Relaxed structures from a DFT study of one K atom on free-standing monolayer 1H-WS2 with two neighbouring S vacancies in the upper face

They can include metastable forms and reference structures, such as a clean host or a free molecule. Learned potentials proposed many of the starting structures, and made any amorphous part.

A slab (KS52W27, net moment 1 μB), relaxed in r2SCAN+rVV10:
80
Lattice="14.2655 8.2362 0 -14.2655 8.2362 0 0 0 17" pbc="T T F"
S -0.81 1.37 6.047
S 0.771 15.102 6.063
S -2.396 4.12 6.207
S 0.803 4.118 6.198
S -10.3 6.872 6.206
S 11.896 6.874 6.156
S -11.854 9.602 6.154
S 10.279 9.614 6.207
S -0.778 12.358 6.231
S 2.352 12.352 6.224
S -5.557 4.12 6.276
S 3.971 4.107 6.289
S 7.133 4.117 6.31
S -7.134 6.872 6.287
S -3.97 6.87 6.289
S -0.797 6.874 6.266
S 2.382 6.859 6.286
S 5.547 6.857 6.309
S 8.715 6.86 6.281
S -8.717 9.619 6.292
S -5.549 9.617 6.311
S -2.378 9.619 6.294
S 0.787 9.609 6.282
S 3.957 9.604 6.291
S 7.128 9.604 6.289
S 5.55 12.346 6.268
S -3.956 12.361 6.288
W 0.762 2.184 7.639
W 13.501 7.818 7.612
W -2.337 2.222 7.686
W -11.983 7.761 7.671
W 0.78 13.374 7.725
W -7.143 5.035 7.84
W -3.959 5.016 7.825
W -0.798 4.994 7.775
W 2.365 5.003 7.823
W -8.748 7.78 7.828
W -2.375 7.777 7.847
W 0.789 7.771 7.841
W 10.357 7.797 7.786
W -10.344 10.495 7.828
W -0.782 10.549 7.839
W 2.362 10.543 7.833
W 5.542 10.528 7.848
W 8.733 10.522 7.83
W -2.329 13.321 7.799
W 3.93 13.287 7.785
W 5.541 5.024 7.869
W 8.735 5.043 7.857
W -5.553 7.777 7.862
W 3.955 7.776 7.862
W 7.144 7.78 7.858
W -7.141 10.524 7.871
W -3.951 10.539 7.863
S -2.331 4.011 9.322
S 0.741 3.967 9.296
S -10.442 6.881 9.317
S 12.078 6.985 9.317
S -12.079 9.486 9.319
S 10.413 9.6 9.345
S 2.319 12.452 9.339
S -5.542 4.113 9.395
S 3.924 4.082 9.405
S 7.142 4.124 9.428
S -3.952 6.84 9.407
S -0.791 6.812 9.379
S 2.357 6.831 9.405
S -7.167 6.862 9.407
S 5.549 6.865 9.424
S 8.781 6.89 9.393
S -8.765 9.592 9.408
S -5.543 9.612 9.427
S -2.358 9.622 9.413
S 0.791 9.619 9.402
S 3.945 9.629 9.41
S 7.149 9.619 9.409
S -3.906 12.402 9.397
S 5.507 12.38 9.383
S -0.735 12.465 9.352
K -0.743 1.458 10.953

A slab (KS52W27, net moment 1 μB), relaxed in r2SCAN+rVV10:
80
Lattice="14.2655 8.2362 0 -14.2655 8.2362 0 0 0 17" pbc="T T F"
S 0.78 15.114 6.046
S -0.802 1.376 6.061
S 2.39 1.425 6.153
S -2.392 4.119 6.223
S 0.801 4.136 6.205
S -10.295 6.894 6.195
S 11.896 6.888 6.153
S 10.31 9.642 6.228
S -0.797 12.358 6.21
S 2.366 12.363 6.209
S -5.551 4.136 6.281
S 3.97 4.135 6.29
S 7.131 4.141 6.308
S -7.134 6.892 6.285
S -3.969 6.884 6.29
S -0.798 6.891 6.267
S 2.382 6.88 6.286
S 5.551 6.881 6.31
S 8.723 6.888 6.286
S -8.722 9.643 6.287
S -5.553 9.634 6.307
S -2.383 9.631 6.289
S 0.788 9.624 6.277
S 3.962 9.623 6.289
S 7.139 9.625 6.292
S -3.968 12.376 6.28
S 5.554 12.367 6.266
W -11.987 7.82 7.639
W 13.51 7.805 7.61
W -2.297 2.244 7.722
W 0.733 2.231 7.667
W 0.755 13.37 7.69
W 3.918 2.288 7.827
W -3.954 5.032 7.831
W -0.795 5.016 7.784
W 2.362 5.028 7.827
W -7.141 5.056 7.84
W -8.749 7.805 7.822
W -2.377 7.795 7.847
W 0.788 7.791 7.84
W 10.367 7.816 7.796
W 5.546 10.549 7.846
W 8.743 10.542 7.837
W -0.786 10.563 7.831
W 2.362 10.56 7.826
W -2.338 13.331 7.786
W 3.927 13.308 7.775
W 5.541 5.048 7.869
W 8.733 5.065 7.855
W -5.553 7.795 7.861
W 3.956 7.798 7.862
W 7.149 7.803 7.861
W -7.144 10.546 7.867
W -3.956 10.556 7.857
S 2.178 1.287 9.317
S -2.323 4.038 9.336
S 0.738 4.006 9.313
S -10.455 6.915 9.297
S 12.081 6.989 9.317
S -0.747 12.481 9.345
S 2.307 12.474 9.322
S -5.54 4.133 9.4
S 3.924 4.107 9.407
S 7.141 4.145 9.426
S -0.792 6.836 9.383
S -7.17 6.884 9.404
S -3.953 6.86 9.409
S 2.358 6.855 9.406
S 5.551 6.888 9.425
S 8.784 6.91 9.396
S -8.768 9.615 9.404
S -5.546 9.632 9.423
S -2.361 9.641 9.408
S 0.79 9.639 9.396
S 7.153 9.641 9.411
S 10.424 9.624 9.351
S 3.946 9.652 9.407
S -3.911 12.419 9.392
S 5.504 12.404 9.378
K 0.895 15.124 10.954

A slab (KS52W27, net moment 1 μB), relaxed in r2SCAN+rVV10:
80
Lattice="14.2655 8.2362 0 -14.2655 8.2362 0 0 0 17" pbc="T T F"
K 0.862 0.498 5.604
S -0.82 1.359 8.048
S 0.767 15.082 8.047
S 2.41 1.394 8.136
S 11.893 6.866 8.132
S -2.401 4.102 8.193
S 0.799 4.118 8.171
S -10.303 6.871 8.171
S -0.803 6.868 8.239
S 10.293 9.619 8.198
S -0.791 12.34 8.196
S 2.352 12.342 8.192
S 5.546 12.345 8.239
S -5.559 4.115 8.252
S 3.972 4.117 8.257
S 7.131 4.118 8.278
S -7.137 6.867 8.256
S -3.973 6.863 8.261
S 2.378 6.86 8.256
S 5.547 6.86 8.279
S 8.715 6.862 8.255
S -8.715 9.619 8.257
S -5.552 9.611 8.278
S -2.385 9.61 8.262
S 0.784 9.602 8.251
S 3.957 9.601 8.261
S 7.13 9.604 8.263
S -3.966 12.353 8.254
W 0.748 2.207 9.631
W -11.985 7.785 9.63
W 13.488 7.786 9.604
W -2.322 2.221 9.692
W 0.761 13.35 9.69
W 3.928 2.269 9.794
W -7.147 5.033 9.812
W -3.961 5.012 9.801
W -0.8 4.991 9.753
W 2.361 5.005 9.793
W 5.54 5.026 9.837
W 8.731 5.041 9.826
W -8.752 7.78 9.792
W -5.557 7.773 9.832
W -2.38 7.772 9.818
W 0.785 7.768 9.811
W 3.953 7.775 9.832
W 7.143 7.78 9.83
W 10.356 7.793 9.765
W -7.144 10.522 9.837
W -3.957 10.533 9.83
W -0.79 10.54 9.807
W 2.359 10.537 9.801
W 5.54 10.527 9.819
W 8.733 10.52 9.807
W -2.34 13.308 9.764
W 3.92 13.286 9.753
S 2.186 1.265 11.283
S -2.332 4.013 11.306
S 0.738 3.976 11.278
S -10.456 6.89 11.277
S 12.065 6.966 11.294
S 10.412 9.598 11.325
S 2.308 12.448 11.306
S -0.748 12.455 11.325
S -5.546 4.11 11.371
S 3.922 4.085 11.375
S 7.138 4.122 11.396
S -3.958 6.837 11.381
S -0.795 6.81 11.353
S 2.354 6.83 11.376
S -7.175 6.862 11.376
S 5.547 6.864 11.395
S 8.777 6.887 11.366
S -8.768 9.592 11.375
S -5.549 9.609 11.395
S -2.364 9.617 11.382
S 0.786 9.616 11.371
S 3.942 9.628 11.381
S 7.146 9.618 11.383
S -3.914 12.395 11.366
S 5.498 12.381 11.353

A slab (KS52W27, net moment 1 μB), relaxed in r2SCAN+rVV10:
80
Lattice="14.2655 8.2362 0 -14.2655 8.2362 0 0 0 17" pbc="T T F"
K -11.829 7.796 5.624
S -0.812 1.358 8.019
S 0.75 15.085 8.024
S 2.383 1.419 8.113
S 11.895 6.875 8.117
S -5.56 4.122 8.235
S -2.403 4.106 8.176
S 0.791 4.134 8.151
S 3.966 4.127 8.238
S -10.305 6.875 8.163
S -7.14 6.875 8.238
S -3.977 6.869 8.242
S -0.808 6.879 8.218
S 2.376 6.868 8.235
S 8.718 6.873 8.238
S -8.726 9.629 8.235
S -2.392 9.616 8.24
S 0.78 9.607 8.226
S 3.959 9.606 8.239
S 7.133 9.611 8.245
S 10.302 9.628 8.183
S -0.802 12.341 8.168
S 2.355 12.344 8.163
S -3.97 12.363 8.234
S 5.545 12.35 8.221
S 7.128 4.129 8.258
S 5.547 6.868 8.259
S -5.558 9.619 8.258
W 0.724 2.235 9.616
W -12.013 7.814 9.604
W 13.5 7.8 9.586
W -2.304 2.232 9.676
W -0.803 5.006 9.734
W 10.359 7.802 9.749
W -2.34 13.314 9.743
W 0.753 13.339 9.657
W 3.914 13.284 9.733
W 3.915 2.278 9.773
W -7.15 5.041 9.794
W -3.963 5.019 9.784
W 2.355 5.016 9.775
W 5.536 5.035 9.817
W 8.728 5.05 9.807
W -8.754 7.792 9.773
W -5.561 7.781 9.812
W -2.385 7.781 9.798
W 0.781 7.777 9.789
W 3.951 7.782 9.811
W 7.143 7.788 9.812
W -7.15 10.532 9.814
W -3.962 10.542 9.809
W -0.795 10.546 9.782
W 2.357 10.542 9.774
W 5.54 10.533 9.798
W 8.736 10.528 9.79
S -10.473 6.904 11.244
S 2.166 1.281 11.263
S -2.331 4.026 11.29
S 0.73 3.998 11.266
S -0.799 6.824 11.333
S 8.778 6.895 11.348
S 12.07 6.975 11.272
S 0.784 9.624 11.346
S 10.418 9.61 11.305
S -3.916 12.403 11.345
S 2.3 12.448 11.281
S 5.494 12.387 11.333
S -0.75 12.458 11.302
S -5.548 4.119 11.354
S 3.917 4.093 11.355
S 7.134 4.129 11.375
S -3.962 6.847 11.361
S 2.351 6.842 11.355
S -7.18 6.871 11.357
S 5.545 6.872 11.376
S -8.777 9.602 11.353
S -5.555 9.619 11.373
S -2.369 9.626 11.361
S 3.939 9.635 11.358
S 7.146 9.625 11.364

A slab (KS52W27, net moment 1 μB), relaxed in r2SCAN+rVV10:
80
Lattice="14.2655 8.2362 0 -14.2655 8.2362 0 0 0 17" pbc="T T F"
K 11.733 8.619 5.612
S -0.824 1.387 8.008
S 0.787 15.055 7.999
S -2.402 4.154 8.134
S -11.893 9.591 8.139
S 2.384 12.315 8.148
S -2.324 15.109 8.15
S -5.556 4.126 8.214
S 0.809 4.106 8.157
S 2.391 6.843 8.238
S -10.293 6.867 8.15
S -7.136 6.879 8.235
S -3.973 6.886 8.231
S -0.79 6.882 8.208
S 8.741 6.859 8.24
S -2.378 9.618 8.238
S 0.798 9.595 8.223
S 3.972 9.581 8.234
S 7.134 9.59 8.232
S 10.277 9.622 8.167
S -0.774 12.334 8.171
S 5.566 12.334 8.203
S -3.944 12.362 8.243
S 3.968 4.088 8.258
S 5.559 6.838 8.266
S -8.733 9.619 8.258
S -5.554 9.624 8.266
S -7.126 12.35 8.275
W 0.692 2.196 9.635
W -2.328 2.306 9.629
W -11.989 7.69 9.636
W 0.837 13.324 9.649
W -0.647 16.087 9.564
W -0.797 5.006 9.719
W 10.38 7.81 9.744
W -2.301 13.305 9.748
W 3.946 13.269 9.72
W -7.138 5.035 9.779
W -3.956 5.03 9.763
W 2.363 4.995 9.784
W 5.544 5.012 9.832
W -8.751 7.773 9.783
W -5.553 7.781 9.81
W -2.372 7.781 9.79
W 0.798 7.766 9.786
W 3.966 7.762 9.812
W 7.159 7.774 9.809
W -10.364 10.478 9.797
W -7.145 10.52 9.832
W -3.946 10.539 9.814
W -0.772 10.535 9.779
W 2.38 10.525 9.773
W 5.553 10.516 9.788
W 8.73 10.53 9.769
W -5.515 13.279 9.816
S -2.124 15.237 11.233
S -2.33 4.047 11.278
S 0.724 3.982 11.265
S -5.537 4.117 11.336
S -10.433 6.849 11.273
S -0.788 6.818 11.324
S 8.807 6.897 11.346
S -12.134 9.443 11.26
S 0.802 9.611 11.345
S 10.429 9.636 11.275
S -0.699 12.448 11.288
S 2.35 12.428 11.284
S 5.52 12.368 11.323
S 3.916 4.068 11.369
S -3.951 6.846 11.352
S 2.362 6.827 11.358
S -7.164 6.857 11.354
S 5.562 6.858 11.379
S -8.775 9.582 11.369
S -5.539 9.612 11.381
S -2.349 9.621 11.359
S 3.959 9.618 11.355
S 7.16 9.617 11.354
S -7.114 12.357 11.388
S -3.884 12.403 11.352

A slab (KS52W27, net moment 1 μB), relaxed in r2SCAN+rVV10:
80
Lattice="14.2655 8.2362 0 -14.2655 8.2362 0 0 0 17" pbc="T T F"
K 0.878 0.52 5.603
S -0.86 1.389 8.014
S 0.773 15.038 8.016
S -2.417 4.152 8.146
S 11.926 6.886 8.139
S -5.562 4.123 8.225
S 0.796 4.109 8.164
S 2.385 6.842 8.247
S -10.302 6.866 8.162
S -7.144 6.879 8.246
S -3.983 6.888 8.241
S -0.802 6.885 8.215
S 8.735 6.863 8.248
S -11.9 9.597 8.167
S -2.388 9.621 8.245
S 0.79 9.593 8.23
S 3.971 9.577 8.242
S 7.135 9.59 8.242
S 10.279 9.62 8.167
S -0.787 12.331 8.175
S 2.384 12.305 8.152
S 5.563 12.331 8.213
S 3.963 4.091 8.269
S 5.556 6.84 8.275
S -8.737 9.62 8.269
S -5.56 9.627 8.275
S -7.131 12.353 8.285
S -3.949 12.369 8.25
W 0.658 2.215 9.648
W -2.337 2.305 9.642
W 13.594 7.851 9.564
W -0.809 5.01 9.727
W -12.003 7.681 9.651
W 10.377 7.816 9.747
W 0.835 13.307 9.653
W 3.941 13.263 9.727
W -7.143 5.034 9.79
W -3.966 5.033 9.774
W 2.354 4.994 9.793
W 5.538 5.015 9.841
W 8.745 5.048 9.825
W -8.759 7.774 9.793
W -5.561 7.784 9.82
W -2.382 7.784 9.799
W 0.789 7.765 9.793
W 3.961 7.761 9.821
W 7.155 7.774 9.82
W -10.365 10.485 9.809
W -7.15 10.523 9.841
W -3.952 10.544 9.821
W -0.78 10.535 9.785
W 2.376 10.52 9.779
W 5.55 10.514 9.798
W 8.732 10.527 9.78
W -2.305 13.317 9.751
S 12.134 7.007 11.241
S 0.708 3.99 11.278
S -5.543 4.117 11.346
S -2.339 4.051 11.288
S -10.444 6.846 11.283
S -0.798 6.821 11.332
S -12.151 9.448 11.261
S 10.425 9.634 11.289
S -0.706 12.45 11.293
S 2.345 12.421 11.292
S 5.514 12.366 11.332
S 3.909 4.071 11.38
S -3.959 6.85 11.362
S 2.354 6.827 11.365
S -7.171 6.858 11.363
S 5.556 6.859 11.389
S 8.804 6.9 11.355
S -8.781 9.583 11.38
S -5.544 9.616 11.39
S -2.357 9.624 11.366
S 0.795 9.61 11.351
S 3.955 9.615 11.363
S 7.158 9.616 11.364
S -7.119 12.36 11.397
S -3.886 12.41 11.356

A slab (KS52W27, net moment 1 μB), relaxed in r2SCAN+rVV10:
80
Lattice="14.2655 8.2362 0 -14.2655 8.2362 0 0 0 17" pbc="T T F"
S -0.739 1.268 5.632
S -5.541 4.121 5.724
S -2.364 4.064 5.684
S 0.815 4.07 5.675
S 3.966 4.101 5.711
S -7.14 6.867 5.738
S -3.951 6.854 5.72
S -0.782 6.861 5.702
S 2.383 6.861 5.709
S 5.549 6.87 5.713
S 8.732 6.862 5.705
S -11.903 9.531 5.715
S -8.716 9.602 5.731
S -5.533 9.61 5.735
S -2.358 9.632 5.729
S 0.8 9.636 5.725
S 3.958 9.641 5.729
S 7.142 9.625 5.72
S 10.339 9.616 5.683
S -7.121 12.351 5.722
S -3.929 12.37 5.743
S -2.288 15.081 5.711
S -10.373 6.871 5.766
S 5.532 12.381 5.752
S -0.743 12.453 5.773
S 2.337 12.464 5.777
W -2.279 2.208 7.214
W 0.757 2.223 7.209
W -0.775 4.992 7.236
W -7.121 5.037 7.299
W -3.933 5.006 7.271
W 2.375 5.012 7.261
W 5.548 5.033 7.273
W 8.729 5.042 7.284
W -8.727 7.785 7.307
W -5.534 7.773 7.291
W -2.361 7.775 7.275
W 0.8 7.777 7.271
W 3.962 7.786 7.276
W 7.145 7.785 7.271
W 10.337 7.786 7.251
W 13.458 7.8 7.287
W -10.313 10.515 7.282
W -7.128 10.524 7.292
W -3.947 10.534 7.297
W -0.773 10.546 7.296
W 5.555 10.536 7.294
W 8.751 10.524 7.274
W 2.37 10.552 7.297
W -2.359 13.307 7.321
W 3.953 13.306 7.332
W -11.939 7.772 7.352
W 0.78 13.404 7.356
S 2.311 1.392 8.846
S -2.307 4.024 8.797
S 0.76 4.035 8.795
S -5.514 4.108 8.844
S 3.957 4.116 8.834
S 7.135 4.128 8.842
S -3.932 6.84 8.838
S -0.779 6.824 8.816
S 2.375 6.844 8.83
S 5.553 6.869 8.832
S 8.741 6.886 8.826
S -2.359 9.605 8.847
S 0.799 9.604 8.846
S 3.963 9.615 8.847
S 7.162 9.61 8.839
S 10.405 9.605 8.804
S -10.32 6.906 8.895
S -7.121 6.869 8.859
S 11.905 6.961 8.865
S -8.725 9.621 8.853
S -5.536 9.608 8.853
S -3.961 12.371 8.862
S -0.779 12.38 8.878
S 2.354 12.385 8.874
S 5.562 12.36 8.867
S 0.725 15.233 8.919
K 0.801 13.383 11.368

A slab (KS52W27, net moment 1 μB), relaxed in r2SCAN+rVV10:
80
Lattice="14.2655 8.2362 0 -14.2655 8.2362 0 0 0 17" pbc="T T F"
S -0.744 1.282 6.055
S 3.97 4.05 6.08
S -5.534 4.087 6.08
S -2.357 4.071 6.077
S 0.808 4.073 6.074
S -10.412 6.83 6.076
S -7.154 6.835 6.081
S -3.951 6.836 6.083
S -0.777 6.831 6.079
S 2.399 6.823 6.079
S 5.573 6.82 6.083
S 8.773 6.832 6.079
S -11.93 9.474 6.071
S -8.723 9.56 6.083
S -5.53 9.579 6.082
S -2.34 9.598 6.078
S 0.813 9.581 6.076
S 3.973 9.581 6.076
S 7.154 9.571 6.08
S 10.333 9.57 6.078
S -7.109 12.316 6.082
S -3.909 12.338 6.081
S 5.551 12.324 6.075
S -0.7 12.397 6.074
S 2.359 12.367 6.056
S -2.241 15.089 6.079
W -2.345 2.234 7.636
W 0.797 2.226 7.631
W -7.131 5.002 7.639
W -3.943 4.997 7.64
W -0.775 4.992 7.638
W 2.393 4.984 7.639
W 5.561 4.983 7.641
W -12.088 7.642 7.622
W -8.758 7.739 7.64
W -5.548 7.745 7.642
W 0.813 7.745 7.639
W 3.983 7.745 7.64
W 7.169 7.738 7.64
W 10.371 7.75 7.637
W -2.357 7.759 7.64
W -10.316 10.445 7.64
W -7.123 10.484 7.642
W -3.93 10.503 7.639
W -0.746 10.522 7.636
W 2.386 10.507 7.635
W 5.56 10.492 7.638
W 8.74 10.488 7.64
W -5.508 13.239 7.639
W 3.94 13.236 7.63
W -2.295 13.266 7.629
W 0.88 13.382 7.61
W -0.587 15.974 7.613
S -0.736 1.269 9.2
S -5.535 4.087 9.199
S -2.355 4.069 9.2
S 0.808 4.067 9.197
S 3.968 4.05 9.2
S -10.426 6.827 9.187
S -7.154 6.832 9.2
S -3.95 6.836 9.198
S -0.776 6.829 9.199
S 2.398 6.822 9.199
S 5.573 6.821 9.198
S 8.775 6.832 9.199
S -11.94 9.465 9.192
S -8.723 9.56 9.199
S -5.528 9.58 9.199
S -2.339 9.601 9.199
S 0.814 9.583 9.197
S 3.972 9.584 9.2
S 7.152 9.572 9.199
S 10.334 9.57 9.198
S -7.107 12.318 9.199
S -3.903 12.342 9.19
S 5.545 12.327 9.195
S -0.687 12.411 9.18
S 2.349 12.381 9.197
S -2.223 15.092 9.179
K 0.787 15.038 10.945

A slab (KS52W27, net moment 1 μB), relaxed in r2SCAN+rVV10:
80
Lattice="14.2655 8.2362 0 -14.2655 8.2362 0 0 0 17" pbc="T T F"
K 0.806 15.145 6.063
S -0.745 1.257 7.632
S -5.553 4.117 7.712
S -2.374 4.062 7.671
S 0.806 4.065 7.669
S 3.957 4.096 7.704
S -7.151 6.862 7.727
S -3.961 6.852 7.708
S -0.792 6.858 7.689
S 2.375 6.857 7.699
S 5.541 6.866 7.704
S 8.725 6.857 7.697
S -11.919 9.527 7.715
S -8.726 9.6 7.723
S -5.543 9.607 7.725
S -2.368 9.63 7.719
S 0.791 9.634 7.715
S 3.948 9.638 7.72
S 7.132 9.62 7.709
S 10.328 9.612 7.672
S -7.129 12.348 7.714
S -3.936 12.365 7.737
S 5.519 12.376 7.744
S -2.29 15.074 7.713
S -10.388 6.864 7.764
S -0.753 12.452 7.763
S 2.325 12.462 7.768
W -2.289 2.208 9.201
W 0.745 2.222 9.209
W -0.785 4.99 9.225
W 10.332 7.783 9.241
W -7.133 5.033 9.288
W -3.944 5.003 9.258
W 2.366 5.009 9.253
W 5.54 5.029 9.264
W 8.723 5.038 9.275
W -8.738 7.781 9.295
W -5.545 7.769 9.279
W -2.37 7.773 9.262
W 0.791 7.775 9.258
W 3.952 7.783 9.265
W 7.137 7.781 9.26
W 13.461 7.786 9.304
W -10.323 10.51 9.275
W -7.137 10.521 9.282
W -3.956 10.529 9.287
W -0.782 10.55 9.285
W 5.545 10.531 9.283
W 8.741 10.52 9.261
W 2.359 10.555 9.286
W -2.361 13.296 9.319
W 3.936 13.296 9.328
W -11.951 7.766 9.365
W 0.769 13.393 9.365
S 2.297 1.394 10.847
S -2.318 4.021 10.785
S 0.749 4.037 10.789
S -5.524 4.105 10.832
S 3.948 4.112 10.826
S 7.127 4.124 10.834
S -3.942 6.837 10.826
S -0.788 6.824 10.803
S 2.364 6.845 10.819
S -7.132 6.865 10.848
S 5.545 6.867 10.822
S 8.735 6.883 10.816
S -8.735 9.616 10.845
S -5.546 9.602 10.843
S -2.365 9.603 10.836
S 0.789 9.604 10.833
S 3.95 9.613 10.836
S 7.153 9.606 10.829
S 10.397 9.603 10.792
S -10.323 6.895 10.892
S 11.894 6.95 10.863
S -3.968 12.364 10.856
S -0.78 12.375 10.885
S 2.337 12.381 10.882
S 5.55 12.354 10.858
S 0.723 15.203 10.937

A slab (KS52W27, net moment 1 μB), relaxed in r2SCAN+rVV10:
80
Lattice="14.2655 8.2362 0 -14.2655 8.2362 0 0 0 17" pbc="T T F"
K 0.812 13.31 5.673
S -0.794 1.443 7.933
S 2.414 1.447 7.932
S -2.374 4.146 8.117
S 0.811 4.125 8.094
S 3.997 4.146 8.118
S -10.292 6.871 8.102
S -8.672 9.64 8.099
S 10.294 9.639 8.099
S -2.353 15.106 8.099
S 0.813 15.179 8.131
S -5.536 4.136 8.181
S 7.159 4.137 8.181
S -7.101 6.873 8.172
S -3.939 6.878 8.195
S -0.77 6.865 8.193
S 2.393 6.864 8.193
S 5.562 6.878 8.195
S 8.724 6.874 8.172
S -5.512 9.625 8.193
S -2.354 9.612 8.209
S 0.812 9.61 8.207
S 3.977 9.612 8.21
S 7.134 9.625 8.193
S -0.794 12.347 8.153
S 2.417 12.348 8.155
S -3.934 12.371 8.196
S 5.556 12.371 8.197
W 0.809 2.133 9.52
W -2.33 2.259 9.595
W -11.878 7.999 9.574
W 13.505 7.992 9.572
W -10.314 10.493 9.595
W -3.938 5.029 9.735
W -0.768 4.982 9.702
W 2.391 4.982 9.702
W 5.561 5.029 9.735
W -7.12 5.054 9.743
W 8.743 5.054 9.743
W -8.733 7.805 9.682
W 10.357 7.806 9.682
W -7.123 10.536 9.73
W 8.746 10.535 9.73
W -2.323 13.32 9.726
W 0.81 13.294 9.653
W 3.946 13.32 9.728
W -5.532 7.792 9.751
W -2.351 7.775 9.765
W 0.812 7.766 9.759
W 3.974 7.775 9.766
W 7.155 7.792 9.752
W -3.935 10.543 9.763
W -0.769 10.545 9.759
W 2.392 10.545 9.76
W 5.558 10.543 9.765
S 0.811 3.894 11.184
S -2.314 4.02 11.237
S 3.937 4.019 11.236
S -10.407 7.002 11.212
S 12.032 7 11.211
S -8.792 9.614 11.234
S 10.415 9.615 11.234
S -5.525 4.125 11.3
S -0.764 6.803 11.302
S 2.387 6.803 11.302
S -7.161 6.9 11.286
S -3.944 6.854 11.314
S 5.566 6.854 11.315
S 8.785 6.899 11.286
S -13.454 8.562 11.32
S -5.544 9.626 11.312
S -2.349 9.622 11.326
S 0.811 9.615 11.32
S 3.971 9.622 11.327
S 7.167 9.626 11.313
S -7.118 12.361 11.3
S -3.913 12.405 11.302
S -0.732 12.448 11.283
S 2.353 12.449 11.284
S 5.537 12.405 11.304

A slab (S52W27), relaxed in r2SCAN+rVV10:
79
Lattice="14.2655 8.2362 0 -14.2655 8.2362 0 0 0 17" pbc="T T F"
S -0.748 1.275 6.855
S -5.557 4.119 6.931
S -2.377 4.071 6.892
S 0.8 4.062 6.906
S 3.954 4.103 6.933
S -7.157 6.864 6.944
S -3.965 6.856 6.931
S -0.793 6.857 6.922
S 2.373 6.851 6.935
S 5.544 6.865 6.933
S 8.737 6.861 6.924
S -11.93 9.552 6.946
S -8.731 9.605 6.941
S -5.542 9.612 6.946
S -2.367 9.628 6.945
S 0.791 9.625 6.946
S 3.946 9.63 6.947
S 7.13 9.618 6.932
S 10.329 9.615 6.89
S -7.125 12.353 6.94
S -2.259 15.083 6.933
S -10.402 6.863 6.972
S -3.924 12.372 6.96
S -0.749 12.433 6.986
S 2.321 12.441 6.987
S 5.511 12.372 6.96
W -2.3 2.221 8.418
W 0.725 2.221 8.449
W 3.941 2.275 8.499
W -7.141 5.033 8.503
W -3.951 5.007 8.481
W -0.791 4.989 8.457
W 2.365 5.003 8.49
W 5.543 5.029 8.494
W 8.732 5.041 8.499
W -11.98 7.753 8.55
W -8.75 7.782 8.507
W -5.551 7.772 8.499
W -2.375 7.772 8.491
W 0.788 7.771 8.493
W 3.955 7.779 8.497
W 7.144 7.782 8.486
W 10.35 7.794 8.461
W 13.509 7.8 8.501
W -7.138 10.522 8.503
W -3.954 10.532 8.511
W -0.783 10.544 8.515
W 2.361 10.548 8.516
W 5.544 10.529 8.506
W 8.739 10.522 8.482
W -2.34 13.303 8.539
W 3.925 13.293 8.54
W 0.774 13.369 8.58
S -2.331 4.026 10.01
S 0.743 4.033 10.026
S -3.952 6.839 10.05
S -0.795 6.823 10.037
S 8.751 6.888 10.038
S 10.392 9.608 10.013
S 2.308 1.364 10.053
S -5.534 4.109 10.051
S 3.952 4.108 10.056
S 7.135 4.124 10.058
S 2.366 6.842 10.053
S -10.347 6.897 10.092
S -7.145 6.865 10.062
S 5.552 6.866 10.05
S 11.931 6.973 10.069
S -8.734 9.609 10.064
S -5.548 9.604 10.064
S -2.37 9.602 10.065
S 0.789 9.6 10.066
S 3.955 9.611 10.065
S 7.154 9.608 10.052
S -3.956 12.371 10.075
S -0.773 12.373 10.109
S 2.338 12.377 10.106
S 5.543 12.357 10.074
S 0.732 15.185 10.145
